Relaxed crystal structures

SnI2Br2 (C2/c), relaxed in r2SCAN+rVV10:
{"group": "C2/c", "cell": {"a": 13.294, "b": 5.947, "c": 11.355, "beta": 116.14}, "sites": [["Sn", "4e", 0, 0.2555, 0.25], ["I", "8f", 0.1363, 0.0027, 0.189], ["Br", "8f", 0.1197, 0.4984, 0.4364]]}

PbI2Cl2 (C2/c), relaxed in r2SCAN+rVV10:
{"group": "C2/c", "cell": {"a": 13.339, "b": 6.103, "c": 9.777, "beta": 110.97}, "sites": [["Pb", "4e", 0, 0.2494, 0.25], ["I", "8f", 0.1488, 0.0033, 0.1807], ["Cl", "8f", 0.1117, 0.5038, 0.4353]]}

GeI2Br2 (C2/c), relaxed in r2SCAN+rVV10:
{"group": "C2/c", "cell": {"a": 12.851, "b": 5.901, "c": 11.232, "beta": 116.62}, "sites": [["Ge", "4e", 0, 0.2598, 0.25], ["I", "8f", 0.1333, 0.0194, 0.1951], ["Br", "8f", 0.1136, 0.4859, 0.428]]}

SnI2Cl2 (C2/c), relaxed in r2SCAN+rVV10:
{"group": "C2/c", "cell": {"a": 13.266, "b": 5.945, "c": 10.563, "beta": 113.89}, "sites": [["Sn", "4e", 0, 0.2553, 0.25], ["I", "8f", 0.1406, 0.0051, 0.1891], ["Cl", "8f", 0.1077, 0.4927, 0.429]]}

GeI2Cl2 (C2/c), relaxed in r2SCAN+rVV10:
{"group": "C2/c", "cell": {"a": 12.874, "b": 5.83, "c": 10.694, "beta": 115.59}, "sites": [["Ge", "4e", 0, 0.2592, 0.25], ["I", "8f", 0.1365, 0.0174, 0.1979], ["Cl", "8f", 0.1012, 0.4776, 0.4205]]}
